Relaxed structures from a DFT study of the CsCl-type RuAl(110) / 4 atomic planes of bcc Mo(110) / CsCl-type RuAl(110) junction

They can include metastable forms and reference structures, such as a clean host or a free molecule. Learned potentials proposed many of the starting structures, and made any amorphous part.

The stack (20 Al, 16 Mo and 20 Ru atoms), relaxed in r2SCAN under constraints:
56
Lattice="5.2636 0 0 1.7545 4.9626 0 0 0 42" pbc="T T F"
Ru 1.755 1.241 6.5
Al 4.386 1.241 6.5
Al 2.632 3.722 6.5
Ru 5.264 3.722 6.5
Ru 0 0 8.582
Al 2.632 0 8.582
Al 0.877 2.481 8.582
Ru 3.509 2.481 8.582
Ru 1.754 1.24 10.64
Ru 5.263 3.722 10.64
Al 4.386 1.24 10.661
Al 2.631 3.722 10.661
Al 2.632 0 12.71
Al 0.877 2.481 12.71
Ru 0 0 12.752
Ru 3.509 2.481 12.752
Al 4.386 1.241 14.781
Al 2.632 3.722 14.781
Ru 1.755 1.241 14.906
Ru 5.264 3.722 14.906
Mo 2.632 0 17.01
Mo 0.877 2.482 17.01
Mo 0 0 17.115
Mo 3.509 2.482 17.115
Mo 4.385 1.239 19.323
Mo 2.63 3.721 19.323
Mo 1.753 1.239 19.385
Mo 5.262 3.721 19.385
Mo 6.139 2.48 21.624
Mo 4.384 4.961 21.624
Mo 3.507 2.48 21.686
Mo 7.016 4.961 21.686
Mo 4.386 1.24 23.894
Mo 2.631 3.722 23.894
Mo 1.754 1.24 23.999
Mo 5.263 3.722 23.999
Ru 2.631 0 26.104
Ru 6.14 2.481 26.104
Al 3.508 2.481 26.228
Al 7.017 4.962 26.228
Al 1.754 1.24 28.3
Ru 4.385 1.24 28.258
Ru 2.631 3.721 28.258
Al 5.263 3.721 28.3
Al 3.508 2.48 30.349
Al 7.017 4.961 30.349
Ru 6.139 2.48 30.37
Ru 4.385 4.962 30.37
Al 1.753 1.24 32.429
Ru 4.385 1.24 32.429
Ru 2.63 3.721 32.429
Al 5.262 3.721 32.429
Al 3.508 2.48 34.51
Ru 6.14 2.48 34.51
Ru 4.385 4.962 34.51
Al 7.017 4.962 34.51

The stack (20 Al, 16 Mo and 20 Ru atoms), relaxed in r2SCAN under constraints:
56
Lattice="5.2636 0 0 1.7545 4.9626 0 0 0 42" pbc="T T F"
Ru 1.755 1.241 6.5
Al 4.386 1.241 6.5
Al 2.632 3.722 6.5
Ru 5.264 3.722 6.5
Ru 0 0 8.582
Al 2.632 0 8.582
Al 0.877 2.481 8.582
Ru 3.509 2.481 8.582
Ru 1.755 1.241 10.642
Ru 5.264 3.722 10.642
Al 4.387 1.241 10.659
Al 2.632 3.722 10.659
Al 2.632 0 12.712
Al 0.877 2.481 12.712
Ru 0 0 12.752
Ru 3.509 2.481 12.752
Al 4.387 1.241 14.777
Al 2.632 3.722 14.777
Ru 1.755 1.241 14.91
Ru 5.264 3.722 14.91
Mo 2.632 0 17.024
Mo 0.878 2.481 17.024
Mo 0 0 17.105
Mo 3.509 2.482 17.105
Mo 1.755 1.241 19.365
Mo 4.387 1.241 19.355
Mo 2.632 3.722 19.355
Mo 5.264 3.722 19.365
Mo 0 0 21.663
Mo 2.632 0 21.673
Mo 0.877 2.482 21.673
Mo 3.509 2.481 21.663
Mo 1.754 1.24 23.923
Mo 5.263 3.721 23.923
Mo 4.386 1.24 24.004
Mo 2.631 3.721 24.004
Ru 3.508 2.481 26.118
Ru 7.017 4.962 26.118
Al 6.14 2.481 26.251
Al 4.386 4.962 26.251
Ru 1.754 1.24 28.276
Al 4.386 1.24 28.316
Al 2.631 3.721 28.316
Ru 5.263 3.721 28.276
Ru 0 0 30.386
Al 2.631 0 30.369
Al 0.877 2.481 30.369
Ru 3.509 2.481 30.386
Ru 1.754 1.24 32.447
Al 4.386 1.24 32.447
Al 2.631 3.722 32.447
Ru 5.263 3.722 32.447
Ru 0 0 34.529
Al 2.631 0 34.529
Al 0.877 2.481 34.529
Ru 3.509 2.481 34.529

One of the parted halves (10 Al, 16 Mo and 10 Ru atoms), relaxed in r2SCAN with the first 8 atoms held:
36
Lattice="5.2636 0 0 1.7545 4.9626 0 0 0 42" pbc="T T F"
Ru 1.755 1.241 6.5
Al 4.386 1.241 6.5
Al 2.632 3.722 6.5
Ru 5.264 3.722 6.5
Ru 0 0 8.582
Al 2.632 0 8.582
Al 0.877 2.481 8.582
Ru 3.509 2.481 8.582
Ru 1.758 1.242 10.641
Ru 5.268 3.724 10.641
Al 4.389 1.243 10.662
Al 2.636 3.723 10.662
Al 2.639 0.003 12.712
Al 0.883 2.484 12.712
Ru 0.007 0.002 12.754
Ru 3.515 2.484 12.754
Al 4.395 1.245 14.779
Al 2.641 3.726 14.78
Ru 1.763 1.244 14.914
Ru 5.272 3.726 14.913
Mo 2.643 0.004 17.013
Mo 0.888 2.486 17.013
Mo 0.011 0.005 17.118
Mo 3.52 2.486 17.118
Mo 4.398 1.245 19.328
Mo 2.644 3.727 19.328
Mo 1.767 1.245 19.381
Mo 5.276 3.726 19.381
Mo 2.644 0.005 21.635
Mo 0.89 2.486 21.635
Mo 0.013 0.005 21.683
Mo 3.522 2.486 21.683
Mo 1.767 1.244 23.924
Mo 4.401 1.247 23.851
Mo 2.643 3.725 23.85
Mo 5.277 3.728 23.924

One of the parted halves (10 Al and 10 Ru atoms), relaxed in r2SCAN with the first 8 atoms held:
20
Lattice="5.2636 0 0 1.7545 4.9626 0 0 0 42" pbc="T T F"
Al 1.753 1.24 32.429
Ru 4.385 1.24 32.429
Ru 2.63 3.721 32.429
Al 5.262 3.721 32.429
Al 3.508 2.48 34.51
Ru 6.14 2.48 34.51
Ru 4.385 4.962 34.51
Al 7.017 4.962 34.51
Ru 6.138 2.477 26.217
Ru 4.381 4.962 26.217
Al 3.507 2.48 26.255
Al 7.012 4.959 26.255
Al 1.752 1.239 28.271
Ru 4.384 1.239 28.306
Ru 2.629 3.721 28.306
Al 5.261 3.72 28.271
Al 3.507 2.48 30.367
Ru 6.139 2.48 30.354
Ru 4.384 4.961 30.354
Al 7.016 4.961 30.368

One of the parted halves (10 Al and 10 Ru atoms, net moment 2.5 μB), relaxed in r2SCAN with the first 8 atoms held:
20
Lattice="5.2636 0 0 1.7545 4.9626 0 0 0 42" pbc="T T F"
Al 1.753 1.24 32.429
Ru 4.385 1.24 32.429
Ru 2.63 3.721 32.429
Al 5.262 3.721 32.429
Al 3.508 2.48 34.51
Ru 6.14 2.48 34.51
Ru 4.385 4.962 34.51
Al 7.017 4.962 34.51
Al 3.504 2.478 26.244
Ru 6.135 2.474 26.212
Ru 4.377 4.96 26.212
Al 7.01 4.957 26.244
Al 1.748 1.236 28.278
Ru 4.38 1.237 28.293
Ru 2.625 3.717 28.293
Al 5.257 3.717 28.277
Al 3.505 2.479 30.361
Ru 6.137 2.479 30.356
Ru 4.382 4.96 30.356
Al 7.015 4.96 30.361
